Relaxed structures from a DFT study of an adlayer of OH on Rh(211)

They can include metastable forms and reference structures, such as a clean host or a free molecule. Learned potentials proposed many of the starting structures, and made any amorphous part.

A slab (H8O8Rh72), relaxed in rev-vdW-DF2 with the first 36 atoms held:
88
Lattice="10.4379 0 0 -2.0876 10.227 0 0 0 25" pbc="T T F"
Rh 9.394 0.852 6
Rh 7.307 2.557 6
Rh 5.219 4.261 6
Rh 3.131 5.966 6
Rh 1.044 7.67 6
Rh -1.044 9.375 6
Rh 3.479 0 6.778
Rh 1.392 1.704 6.778
Rh -0.696 3.409 6.778
Rh 7.654 5.114 6.778
Rh 5.567 6.818 6.778
Rh 3.479 8.523 6.778
Rh 5.915 0.852 7.556
Rh 3.827 2.557 7.556
Rh 1.74 4.261 7.556
Rh -0.348 5.966 7.556
Rh 8.002 7.67 7.556
Rh 5.915 9.375 7.556
Rh 0 0 8.334
Rh 8.35 1.704 8.334
Rh 6.263 3.409 8.334
Rh 4.175 5.114 8.334
Rh 2.088 6.818 8.334
Rh 0 8.523 8.334
Rh 2.436 0.852 9.112
Rh 0.348 2.557 9.112
Rh 8.698 4.261 9.112
Rh 6.611 5.966 9.112
Rh 4.523 7.67 9.112
Rh 2.436 9.375 9.112
Rh 6.959 0 9.89
Rh 4.871 1.704 9.89
Rh 2.783 3.409 9.89
Rh 0.696 5.114 9.89
Rh -1.392 6.818 9.89
Rh 6.959 8.523 9.89
Rh 9.383 0.836 10.644
Rh 7.294 2.541 10.628
Rh 5.205 4.247 10.644
Rh 3.124 5.954 10.625
Rh 1.029 7.653 10.646
Rh -1.054 9.366 10.625
Rh 1.37 1.7 11.424
Rh 9.735 3.394 11.423
Rh 7.641 5.104 11.424
Rh 5.567 6.797 11.424
Rh 3.469 8.504 11.403
Rh 1.375 10.213 11.403
Rh 5.916 0.854 12.204
Rh 3.827 2.566 12.245
Rh 1.731 4.252 12.208
Rh 7.995 7.66 12.208
Rh 5.924 9.377 12.245
Rh -0.341 5.975 12.256
Rh 8.336 1.709 12.965
Rh 6.27 3.396 12.965
Rh 4.155 5.13 12.971
Rh 2.099 6.821 12.989
Rh 0.001 8.534 12.989
Rh -2.067 10.211 12.971
Rh 2.427 0.808 13.681
Rh 0.324 2.521 13.722
Rh 8.669 4.226 13.68
Rh 6.58 5.936 13.722
Rh 4.481 7.654 13.681
Rh 2.432 9.372 13.669
Rh 6.967 0.033 14.534
Rh 4.902 1.719 14.535
Rh 2.803 3.45 14.535
Rh 0.743 5.118 14.525
Rh -1.398 6.865 14.525
Rh 6.995 8.55 14.534
O -0.273 1.962 15.545
O 6.144 5.244 15.545
H 0.859 7.446 15.45
H 9.226 0.674 15.675
H 5.077 4.061 15.676
O 0.265 6.718 15.749
O 4.422 3.279 15.757
O 6.504 10.102 15.755
O 5.762 0.665 16.084
O 1.576 4.053 16.106
O 7.831 7.468 16.106
H 0.249 2.465 16.205
H 6.536 5.852 16.205
H 6.255 1.268 16.677
H 2.054 4.644 16.721
H 8.315 8.055 16.721

A slab (H8O8Rh72), relaxed in rev-vdW-DF2 with the first 36 atoms held:
88
Lattice="10.4379 0 0 -2.0876 10.227 0 0 0 25" pbc="T T F"
Rh 9.394 0.852 6
Rh 7.307 2.557 6
Rh 5.219 4.261 6
Rh 3.131 5.966 6
Rh 1.044 7.67 6
Rh -1.044 9.375 6
Rh 3.479 0 6.778
Rh 1.392 1.704 6.778
Rh -0.696 3.409 6.778
Rh 7.654 5.114 6.778
Rh 5.567 6.818 6.778
Rh 3.479 8.523 6.778
Rh 5.915 0.852 7.556
Rh 3.827 2.557 7.556
Rh 1.74 4.261 7.556
Rh -0.348 5.966 7.556
Rh 8.002 7.67 7.556
Rh 5.915 9.375 7.556
Rh 0 0 8.334
Rh 8.35 1.704 8.334
Rh 6.263 3.409 8.334
Rh 4.175 5.114 8.334
Rh 2.088 6.818 8.334
Rh 0 8.523 8.334
Rh 2.436 0.852 9.112
Rh 0.348 2.557 9.112
Rh 8.698 4.261 9.112
Rh 6.611 5.966 9.112
Rh 4.523 7.67 9.112
Rh 2.436 9.375 9.112
Rh 6.959 0 9.89
Rh 4.871 1.704 9.89
Rh 2.783 3.409 9.89
Rh 0.696 5.114 9.89
Rh -1.392 6.818 9.89
Rh 6.959 8.523 9.89
Rh 9.382 0.842 10.647
Rh 7.298 2.537 10.625
Rh 5.203 4.245 10.64
Rh 3.127 5.954 10.623
Rh 1.034 7.653 10.646
Rh -1.055 9.363 10.626
Rh 1.366 1.705 11.423
Rh 7.649 5.096 11.4
Rh 5.574 6.789 11.434
Rh 3.47 8.501 11.404
Rh 1.378 10.217 11.401
Rh 9.723 3.405 11.474
Rh 5.919 0.846 12.198
Rh 3.823 2.565 12.248
Rh 1.732 4.252 12.211
Rh 8.003 7.668 12.202
Rh 5.926 9.378 12.248
Rh -0.34 5.966 12.261
Rh 6.25 3.382 12.929
Rh 8.337 1.702 12.977
Rh 4.167 5.13 12.985
Rh 2.109 6.816 12.99
Rh 0.012 8.539 12.978
Rh -2.066 10.213 12.968
Rh 2.427 0.807 13.683
Rh 0.325 2.529 13.73
Rh 6.595 5.937 13.707
Rh 4.503 7.638 13.682
Rh 2.44 9.363 13.667
Rh 8.623 4.23 13.756
Rh 6.972 0.023 14.539
Rh 4.895 1.683 14.524
Rh 2.821 3.458 14.536
Rh 0.765 5.124 14.532
Rh -1.338 6.938 14.504
Rh 6.994 8.547 14.541
O 7.188 4.741 15.332
H 5.168 3.968 15.546
H 0.914 7.449 15.473
O -0.073 1.811 15.551
H 9.251 0.65 15.679
O 4.485 3.286 15.756
O 0.298 6.731 15.752
O 6.506 10.1 15.766
H 7.54 5.363 16.007
O 5.744 0.632 16.081
O 1.596 4.061 16.113
O 7.872 7.471 16.096
H 0.287 2.44 16.211
H 6.22 1.245 16.679
H 2.07 4.656 16.726
H 8.332 8.07 16.718

A slab (H10O10Rh72), relaxed in rev-vdW-DF2 with the first 36 atoms held:
92
Lattice="10.4379 0 0 -2.0876 10.227 0 0 0 25" pbc="T T F"
Rh 9.394 0.852 6
Rh 7.307 2.557 6
Rh 5.219 4.261 6
Rh 3.131 5.966 6
Rh 1.044 7.67 6
Rh -1.044 9.375 6
Rh 3.479 0 6.778
Rh 1.392 1.704 6.778
Rh -0.696 3.409 6.778
Rh 7.654 5.114 6.778
Rh 5.567 6.818 6.778
Rh 3.479 8.523 6.778
Rh 5.915 0.852 7.556
Rh 3.827 2.557 7.556
Rh 1.74 4.261 7.556
Rh -0.348 5.966 7.556
Rh 8.002 7.67 7.556
Rh 5.915 9.375 7.556
Rh 0 0 8.334
Rh 8.35 1.704 8.334
Rh 6.263 3.409 8.334
Rh 4.175 5.114 8.334
Rh 2.088 6.818 8.334
Rh 0 8.523 8.334
Rh 2.436 0.852 9.112
Rh 0.348 2.557 9.112
Rh 8.698 4.261 9.112
Rh 6.611 5.966 9.112
Rh 4.523 7.67 9.112
Rh 2.436 9.375 9.112
Rh 6.959 0 9.89
Rh 4.871 1.704 9.89
Rh 2.783 3.409 9.89
Rh 0.696 5.114 9.89
Rh -1.392 6.818 9.89
Rh 6.959 8.523 9.89
Rh 9.39 0.841 10.626
Rh 7.295 2.545 10.627
Rh 5.209 4.256 10.627
Rh 3.12 5.959 10.627
Rh 1.036 7.662 10.623
Rh -1.05 9.364 10.625
Rh 1.378 1.674 11.449
Rh 9.725 3.381 11.441
Rh 7.634 5.089 11.439
Rh 5.544 6.796 11.45
Rh 3.469 8.498 11.435
Rh 1.372 10.212 11.421
Rh 5.914 0.854 12.209
Rh 3.797 2.532 12.229
Rh 1.726 4.225 12.195
Rh -0.364 5.948 12.187
Rh 7.97 7.65 12.194
Rh 5.904 9.349 12.224
Rh 8.337 1.689 12.927
Rh 6.243 3.4 12.928
Rh 4.153 5.116 12.94
Rh 8.348 10.214 12.938
Rh 2.065 6.827 12.971
Rh 0.011 8.511 12.961
Rh 2.433 9.388 13.676
Rh 2.416 0.82 13.77
Rh 0.313 2.528 13.768
Rh 8.681 4.272 13.775
Rh 6.561 5.951 13.758
Rh 4.461 7.666 13.775
Rh 0.661 5.179 14.445
Rh -1.311 6.81 14.448
Rh 7.055 0.081 14.564
Rh 4.933 1.813 14.569
Rh 2.818 3.559 14.558
Rh 7.093 8.594 14.555
O 1.894 0.155 15.584
O -0.215 1.897 15.625
O 8.119 3.621 15.617
O 6.021 5.331 15.615
H 9.277 0.658 15.715
H 7.165 2.385 15.692
H 5.066 4.126 15.685
O 3.955 7.04 15.665
O -1.686 8.261 15.725
H -1.045 9.087 15.676
O 6.509 1.575 15.762
O 4.391 3.324 15.753
O 2.121 5.066 15.788
H 2.774 5.85 15.765
O 6.543 10.066 15.777
H 1.279 0.845 15.94
H 5.402 6.038 15.944
H 9.653 2.612 16.001
H 7.533 4.33 15.981
H 3.742 7.809 16.226

A slab (H10O10Rh72), relaxed in rev-vdW-DF2 with the first 36 atoms held:
92
Lattice="10.4379 0 0 -2.0876 10.227 0 0 0 25" pbc="T T F"
Rh 9.394 0.852 6
Rh 7.307 2.557 6
Rh 5.219 4.261 6
Rh 3.131 5.966 6
Rh 1.044 7.67 6
Rh -1.044 9.375 6
Rh 3.479 0 6.778
Rh 1.392 1.704 6.778
Rh -0.696 3.409 6.778
Rh 7.654 5.114 6.778
Rh 5.567 6.818 6.778
Rh 3.479 8.523 6.778
Rh 5.915 0.852 7.556
Rh 3.827 2.557 7.556
Rh 1.74 4.261 7.556
Rh -0.348 5.966 7.556
Rh 8.002 7.67 7.556
Rh 5.915 9.375 7.556
Rh 0 0 8.334
Rh 8.35 1.704 8.334
Rh 6.263 3.409 8.334
Rh 4.175 5.114 8.334
Rh 2.088 6.818 8.334
Rh 0 8.523 8.334
Rh 2.436 0.852 9.112
Rh 0.348 2.557 9.112
Rh 8.698 4.261 9.112
Rh 6.611 5.966 9.112
Rh 4.523 7.67 9.112
Rh 2.436 9.375 9.112
Rh 6.959 0 9.89
Rh 4.871 1.704 9.89
Rh 2.783 3.409 9.89
Rh 0.696 5.114 9.89
Rh -1.392 6.818 9.89
Rh 6.959 8.523 9.89
Rh 9.384 0.847 10.624
Rh 7.29 2.55 10.64
Rh 5.207 4.251 10.631
Rh 3.12 5.954 10.644
Rh 1.043 7.661 10.63
Rh -1.05 9.363 10.632
Rh 1.375 1.694 11.431
Rh 5.557 6.805 11.405
Rh 3.486 8.498 11.448
Rh 1.377 10.213 11.423
Rh 9.716 3.404 11.451
Rh 7.632 5.109 11.466
Rh 5.913 0.865 12.236
Rh 3.802 2.541 12.207
Rh -0.342 5.96 12.21
Rh 8.003 7.667 12.227
Rh 5.907 9.37 12.224
Rh 1.722 4.243 12.25
Rh 0.002 0.001 12.917
Rh 8.335 1.703 12.942
Rh 6.236 3.419 12.974
Rh 4.154 5.101 12.953
Rh 2.088 6.824 12.997
Rh 0.025 8.512 12.963
Rh 2.411 0.806 13.733
Rh 0.294 2.517 13.744
Rh 8.652 4.252 13.737
Rh 6.556 5.956 13.734
Rh 2.45 9.346 13.685
Rh 4.507 7.653 13.753
Rh 4.823 1.735 14.516
Rh 2.835 3.405 14.536
Rh 0.699 5.169 14.537
Rh -1.309 6.847 14.526
Rh 7.011 0.105 14.556
Rh 7.166 8.695 14.557
O 5.298 6.512 15.331
O -0.277 1.879 15.597
O 1.902 0.327 15.657
O 8.351 3.821 15.694
H -1.032 9.153 15.712
H 9.167 0.653 15.767
O 6.429 1.691 15.802
H 7.535 3.282 15.817
O 2.317 4.944 15.773
O -1.702 8.376 15.773
O 6.444 10.059 15.833
H 1.113 0.907 15.851
H 9.546 2.617 15.886
H 5.74 7.04 16.027
O 3.631 2.295 16.087
O -0.459 5.808 16.088
H 3.004 1.504 16.176
H 9.299 5.083 16.245
H 6.115 1.382 16.676
H 2.037 4.612 16.651

A slab (H10O10Rh72), relaxed in rev-vdW-DF2 with the first 36 atoms held:
92
Lattice="10.4379 0 0 -2.0876 10.227 0 0 0 25" pbc="T T F"
Rh 9.394 0.852 6
Rh 7.307 2.557 6
Rh 5.219 4.261 6
Rh 3.131 5.966 6
Rh 1.044 7.67 6
Rh -1.044 9.375 6
Rh 3.479 0 6.778
Rh 1.392 1.704 6.778
Rh -0.696 3.409 6.778
Rh 7.654 5.114 6.778
Rh 5.567 6.818 6.778
Rh 3.479 8.523 6.778
Rh 5.915 0.852 7.556
Rh 3.827 2.557 7.556
Rh 1.74 4.261 7.556
Rh -0.348 5.966 7.556
Rh 8.002 7.67 7.556
Rh 5.915 9.375 7.556
Rh 0 0 8.334
Rh 8.35 1.704 8.334
Rh 6.263 3.409 8.334
Rh 4.175 5.114 8.334
Rh 2.088 6.818 8.334
Rh 0 8.523 8.334
Rh 2.436 0.852 9.112
Rh 0.348 2.557 9.112
Rh 8.698 4.261 9.112
Rh 6.611 5.966 9.112
Rh 4.523 7.67 9.112
Rh 2.436 9.375 9.112
Rh 6.959 0 9.89
Rh 4.871 1.704 9.89
Rh 2.783 3.409 9.89
Rh 0.696 5.114 9.89
Rh -1.392 6.818 9.89
Rh 6.959 8.523 9.89
Rh 9.384 0.837 10.633
Rh 7.299 2.548 10.62
Rh 5.206 4.247 10.633
Rh 3.12 5.955 10.627
Rh 1.034 7.661 10.64
Rh -1.049 9.362 10.628
Rh 1.373 1.692 11.422
Rh 9.726 3.389 11.439
Rh 7.642 5.092 11.443
Rh 5.561 6.791 11.43
Rh 3.462 8.511 11.418
Rh 1.393 10.204 11.435
Rh 5.897 0.835 12.23
Rh 3.823 2.565 12.223
Rh 1.719 4.255 12.213
Rh -0.368 5.946 12.242
Rh 8.002 7.656 12.217
Rh 5.919 9.37 12.213
Rh 8.339 1.692 12.928
Rh 6.252 3.397 12.932
Rh 4.154 5.124 12.967
Rh 2.09 6.821 12.963
Rh -0.003 8.534 12.978
Rh -2.069 10.214 12.964
Rh 2.427 0.836 13.678
Rh 0.338 2.522 13.745
Rh 8.654 4.209 13.743
Rh 6.569 5.948 13.746
Rh 4.489 7.648 13.665
Rh 2.421 9.375 13.767
Rh 2.771 3.461 14.528
Rh 0.749 5.182 14.53
Rh -1.352 6.882 14.532
Rh 6.992 8.508 14.52
Rh 7.072 0.071 14.559
Rh 4.922 1.856 14.566
O 8.148 3.555 15.605
O 6.129 5.316 15.639
O 2.022 8.654 15.611
O 6.534 9.984 15.649
H 9.685 1.097 15.702
O -0.233 1.959 15.732
H 4.987 4.175 15.717
O 0.27 6.736 15.741
H 0.935 7.522 15.651
O 6.438 1.497 15.834
H 7.096 2.28 15.774
O 4.346 3.38 15.779
H 7.525 4.266 15.923
H 9.511 2.65 15.966
O 1.616 4.168 16.078
O 7.908 7.512 16.108
H 6.211 6.083 16.24
H 1.857 9.398 16.221
H 2.135 4.771 16.649
H 8.392 8.134 16.688

A slab (H10O10Rh72), relaxed in rev-vdW-DF2 with the first 36 atoms held:
92
Lattice="10.4379 0 0 -2.0876 10.227 0 0 0 25" pbc="T T F"
Rh 9.394 0.852 6
Rh 7.307 2.557 6
Rh 5.219 4.261 6
Rh 3.131 5.966 6
Rh 1.044 7.67 6
Rh -1.044 9.375 6
Rh 3.479 0 6.778
Rh 1.392 1.704 6.778
Rh -0.696 3.409 6.778
Rh 7.654 5.114 6.778
Rh 5.567 6.818 6.778
Rh 3.479 8.523 6.778
Rh 5.915 0.852 7.556
Rh 3.827 2.557 7.556
Rh 1.74 4.261 7.556
Rh -0.348 5.966 7.556
Rh 8.002 7.67 7.556
Rh 5.915 9.375 7.556
Rh 0 0 8.334
Rh 8.35 1.704 8.334
Rh 6.263 3.409 8.334
Rh 4.175 5.114 8.334
Rh 2.088 6.818 8.334
Rh 0 8.523 8.334
Rh 2.436 0.852 9.112
Rh 0.348 2.557 9.112
Rh 8.698 4.261 9.112
Rh 6.611 5.966 9.112
Rh 4.523 7.67 9.112
Rh 2.436 9.375 9.112
Rh 6.959 0 9.89
Rh 4.871 1.704 9.89
Rh 2.783 3.409 9.89
Rh 0.696 5.114 9.89
Rh -1.392 6.818 9.89
Rh 6.959 8.523 9.89
Rh 9.386 0.851 10.623
Rh 7.291 2.541 10.636
Rh 5.203 4.255 10.63
Rh 3.13 5.955 10.644
Rh 1.038 7.659 10.627
Rh -1.054 9.366 10.633
Rh 1.368 1.695 11.439
Rh 7.64 5.102 11.397
Rh 3.475 8.502 11.423
Rh 1.373 10.219 11.42
Rh 9.72 3.399 11.461
Rh 5.56 6.802 11.475
Rh 5.914 0.852 12.23
Rh 3.8 2.541 12.209
Rh -0.335 5.961 12.196
Rh 7.999 7.671 12.233
Rh 5.894 9.351 12.234
Rh 1.731 4.248 12.253
Rh 10.424 0.002 12.928
Rh 6.23 3.397 12.938
Rh 8.331 1.701 12.953
Rh 4.175 5.106 12.982
Rh 2.089 6.828 12.973
Rh 0.022 8.518 12.953
Rh 2.399 0.819 13.731
Rh 8.652 4.266 13.707
Rh 2.426 9.352 13.675
Rh 0.259 2.531 13.762
Rh 6.593 5.917 13.752
Rh 4.528 7.642 13.776
Rh 4.812 1.733 14.518
Rh 2.835 3.431 14.541
Rh 0.729 5.162 14.528
Rh -1.272 6.887 14.49
Rh 7.007 0.085 14.552
Rh 7.109 8.661 14.577
O 7.362 4.717 15.31
O 1.881 0.331 15.643
O -0.272 1.874 15.648
O 3.934 7.043 15.61
H 2.979 5.779 15.657
O -1.694 8.396 15.745
H -1.048 9.201 15.672
H 1.091 0.924 15.829
O 6.403 1.618 15.779
O 2.327 4.983 15.753
H 9.066 0.592 15.876
O 6.382 9.993 15.901
H 7.895 5.199 15.981
O 3.646 2.315 16.088
O -0.498 5.775 16.091
H 4.73 6.854 16.144
H 3.008 1.54 16.189
H -0.456 2.648 16.213
H 6.098 1.298 16.653
H -0.01 6.351 16.713

A slab (H12O12Rh72), relaxed in rev-vdW-DF2 with the first 36 atoms held:
96
Lattice="10.4379 0 0 -2.0876 10.227 0 0 0 25" pbc="T T F"
Rh 9.394 0.852 6
Rh 7.307 2.557 6
Rh 5.219 4.261 6
Rh 3.131 5.966 6
Rh 1.044 7.67 6
Rh -1.044 9.375 6
Rh 3.479 0 6.778
Rh 1.392 1.704 6.778
Rh -0.696 3.409 6.778
Rh 7.654 5.114 6.778
Rh 5.567 6.818 6.778
Rh 3.479 8.523 6.778
Rh 5.915 0.852 7.556
Rh 3.827 2.557 7.556
Rh 1.74 4.261 7.556
Rh -0.348 5.966 7.556
Rh 8.002 7.67 7.556
Rh 5.915 9.375 7.556
Rh 0 0 8.334
Rh 8.35 1.704 8.334
Rh 6.263 3.409 8.334
Rh 4.175 5.114 8.334
Rh 2.088 6.818 8.334
Rh 0 8.523 8.334
Rh 2.436 0.852 9.112
Rh 0.348 2.557 9.112
Rh 8.698 4.261 9.112
Rh 6.611 5.966 9.112
Rh 4.523 7.67 9.112
Rh 2.436 9.375 9.112
Rh 6.959 0 9.89
Rh 4.871 1.704 9.89
Rh 2.783 3.409 9.89
Rh 0.696 5.114 9.89
Rh -1.392 6.818 9.89
Rh 6.959 8.523 9.89
Rh 9.387 0.845 10.622
Rh 7.299 2.55 10.622
Rh 5.212 4.254 10.622
Rh 3.124 5.958 10.622
Rh 1.037 7.663 10.622
Rh -1.051 9.368 10.622
Rh 1.375 1.681 11.447
Rh 9.726 3.385 11.447
Rh 7.638 5.09 11.447
Rh 5.55 6.794 11.447
Rh 3.463 8.499 11.447
Rh 1.375 10.203 11.447
Rh 5.894 0.827 12.213
Rh 3.806 2.531 12.213
Rh 1.718 4.236 12.213
Rh -0.369 5.94 12.213
Rh 7.981 7.645 12.213
Rh 5.894 9.349 12.213
Rh 8.339 1.699 12.928
Rh 6.251 3.404 12.928
Rh 4.163 5.108 12.928
Rh 2.076 6.813 12.928
Rh -0.012 8.517 12.928
Rh 8.339 10.222 12.928
Rh 2.4 0.843 13.761
Rh 0.312 2.548 13.761
Rh 8.662 4.253 13.761
Rh 6.575 5.957 13.761
Rh 4.487 7.661 13.761
Rh 2.4 9.366 13.76
Rh 7.048 0.11 14.547
Rh 4.96 1.814 14.547
Rh 2.872 3.518 14.547
Rh 0.785 5.223 14.547
Rh -1.302 6.928 14.547
Rh 7.048 8.632 14.547
O 1.875 0.226 15.62
O -0.212 1.93 15.62
O 8.138 3.635 15.62
O 6.051 5.339 15.62
O 3.963 7.044 15.62
O 1.875 8.748 15.62
H 9.252 0.682 15.708
H 7.166 2.388 15.707
H 5.078 4.092 15.707
H 2.99 5.796 15.707
H 0.903 7.502 15.706
H -1.185 9.205 15.707
O 6.511 1.581 15.775
O 4.423 3.285 15.775
O 2.336 4.989 15.775
O 0.249 6.694 15.774
O 8.599 8.398 15.775
O 6.511 10.102 15.776
H 1.298 0.941 15.988
H 9.649 2.646 15.988
H 7.561 4.351 15.988
H 5.473 6.055 15.988
H 3.387 7.759 15.989
H 1.298 9.464 15.988

A slab (H12O12Rh72), relaxed in rev-vdW-DF2 with the first 36 atoms held:
96
Lattice="10.4379 0 0 -2.0876 10.227 0 0 0 25" pbc="T T F"
Rh 9.394 0.852 6
Rh 7.307 2.557 6
Rh 5.219 4.261 6
Rh 3.131 5.966 6
Rh 1.044 7.67 6
Rh -1.044 9.375 6
Rh 3.479 0 6.778
Rh 1.392 1.704 6.778
Rh -0.696 3.409 6.778
Rh 7.654 5.114 6.778
Rh 5.567 6.818 6.778
Rh 3.479 8.523 6.778
Rh 5.915 0.852 7.556
Rh 3.827 2.557 7.556
Rh 1.74 4.261 7.556
Rh -0.348 5.966 7.556
Rh 8.002 7.67 7.556
Rh 5.915 9.375 7.556
Rh 0 0 8.334
Rh 8.35 1.704 8.334
Rh 6.263 3.409 8.334
Rh 4.175 5.114 8.334
Rh 2.088 6.818 8.334
Rh 0 8.523 8.334
Rh 2.436 0.852 9.112
Rh 0.348 2.557 9.112
Rh 8.698 4.261 9.112
Rh 6.611 5.966 9.112
Rh 4.523 7.67 9.112
Rh 2.436 9.375 9.112
Rh 6.959 0 9.89
Rh 4.871 1.704 9.89
Rh 2.783 3.409 9.89
Rh 0.696 5.114 9.89
Rh -1.392 6.818 9.89
Rh 6.959 8.523 9.89
Rh 9.392 0.845 10.621
Rh 7.297 2.547 10.631
Rh 5.208 4.258 10.62
Rh 3.12 5.963 10.633
Rh 1.036 7.662 10.629
Rh -1.048 9.365 10.632
Rh 1.377 1.685 11.447
Rh 9.722 3.387 11.448
Rh 7.635 5.091 11.439
Rh 5.55 6.799 11.444
Rh 3.462 8.505 11.449
Rh 1.374 10.209 11.44
Rh 5.903 0.84 12.214
Rh 3.8 2.539 12.219
Rh 1.717 4.241 12.231
Rh -0.361 5.949 12.201
Rh 7.987 7.643 12.229
Rh 5.906 9.345 12.219
Rh 8.341 1.686 12.927
Rh 6.237 3.403 12.925
Rh 4.158 5.117 12.931
Rh 8.351 10.217 12.931
Rh 2.066 6.827 12.959
Rh 0.003 8.51 12.956
Rh 8.658 4.244 13.743
Rh 2.443 9.403 13.743
Rh 2.415 0.854 13.752
Rh 0.301 2.516 13.764
Rh 6.551 5.945 13.754
Rh 4.498 7.672 13.754
Rh 0.68 5.165 14.514
Rh -1.329 6.812 14.515
Rh 7.087 0.114 14.56
Rh 4.971 1.842 14.562
Rh 2.852 3.57 14.557
Rh 7.111 8.621 14.559
O 1.935 0.199 15.601
O -0.196 1.875 15.636
O 6.013 5.32 15.618
H 2.933 5.903 15.642
O 3.933 7.089 15.599
H 7.202 2.398 15.719
O 8.169 3.76 15.676
O 2.277 5.094 15.723
O 8.716 8.35 15.734
H -1.067 9.153 15.652
O 2.293 9.217 15.686
H 9.259 0.621 15.767
O 6.55 1.609 15.768
O 4.364 3.265 15.822
H 5.011 4.069 15.767
O 6.519 10.043 15.82
H 7.422 4.376 15.92
H 1.332 0.886 15.984
H 9.706 2.589 16.047
H 5.464 6.046 16.005
H 3.374 7.832 15.957
H 1.435 9.614 15.987
O -0.469 5.801 16.08
H 9.349 5.035 16.244

A slab (H12O12Rh72), relaxed in rev-vdW-DF2 with the first 36 atoms held:
96
Lattice="10.4379 0 0 -2.0876 10.227 0 0 0 25" pbc="T T F"
Rh 9.394 0.852 6
Rh 7.307 2.557 6
Rh 5.219 4.261 6
Rh 3.131 5.966 6
Rh 1.044 7.67 6
Rh -1.044 9.375 6
Rh 3.479 0 6.778
Rh 1.392 1.704 6.778
Rh -0.696 3.409 6.778
Rh 7.654 5.114 6.778
Rh 5.567 6.818 6.778
Rh 3.479 8.523 6.778
Rh 5.915 0.852 7.556
Rh 3.827 2.557 7.556
Rh 1.74 4.261 7.556
Rh -0.348 5.966 7.556
Rh 8.002 7.67 7.556
Rh 5.915 9.375 7.556
Rh 0 0 8.334
Rh 8.35 1.704 8.334
Rh 6.263 3.409 8.334
Rh 4.175 5.114 8.334
Rh 2.088 6.818 8.334
Rh 0 8.523 8.334
Rh 2.436 0.852 9.112
Rh 0.348 2.557 9.112
Rh 8.698 4.261 9.112
Rh 6.611 5.966 9.112
Rh 4.523 7.67 9.112
Rh 2.436 9.375 9.112
Rh 6.959 0 9.89
Rh 4.871 1.704 9.89
Rh 2.783 3.409 9.89
Rh 0.696 5.114 9.89
Rh -1.392 6.818 9.89
Rh 6.959 8.523 9.89
Rh 9.383 0.85 10.62
Rh 7.295 2.554 10.633
Rh 5.211 4.253 10.629
Rh 3.127 5.956 10.632
Rh 1.041 7.663 10.621
Rh -1.054 9.365 10.632
Rh 1.372 1.682 11.439
Rh 9.725 3.391 11.444
Rh 7.638 5.096 11.449
Rh 5.549 6.8 11.44
Rh 3.465 8.503 11.447
Rh 1.372 10.205 11.448
Rh 5.892 0.832 12.231
Rh 3.814 2.541 12.201
Rh 1.723 4.234 12.229
Rh -0.358 5.936 12.219
Rh 7.991 7.659 12.214
Rh 5.887 9.357 12.219
Rh 8.333 1.708 12.931
Rh 2.088 6.808 12.931
Rh -0.009 8.504 12.927
Rh 8.325 10.222 12.925
Rh 6.241 3.419 12.959
Rh 4.178 5.101 12.956
Rh 2.395 0.835 13.743
Rh 6.619 5.996 13.743
Rh 0.288 2.537 13.754
Rh 8.672 4.264 13.754
Rh 4.502 7.672 13.752
Rh 2.389 9.335 13.764
Rh 4.856 1.756 14.513
Rh 2.846 3.402 14.515
Rh 7.027 0.163 14.559
Rh 0.849 5.213 14.56
Rh -1.264 6.932 14.56
Rh 7.058 8.662 14.562
O -0.251 1.911 15.618
H 7.108 2.499 15.64
O 8.103 3.681 15.598
O 4.024 7.016 15.601
O 1.891 8.692 15.634
O 1.907 0.351 15.677
O 6.452 1.688 15.722
O 2.455 4.942 15.733
H 3.111 5.744 15.651
O 6.473 5.809 15.686
H -1.149 9.217 15.719
H 9.185 0.662 15.768
O 0.259 6.639 15.816
H 0.913 7.445 15.76
O 8.637 8.428 15.767
O 6.45 10.083 15.824
H 1.158 0.966 15.919
H 9.638 2.637 16.005
H 7.544 4.424 15.954
H 5.614 6.202 15.99
H 3.421 7.704 15.983
H 1.355 9.406 16.046
O 3.706 2.391 16.079
H 3.085 1.624 16.242
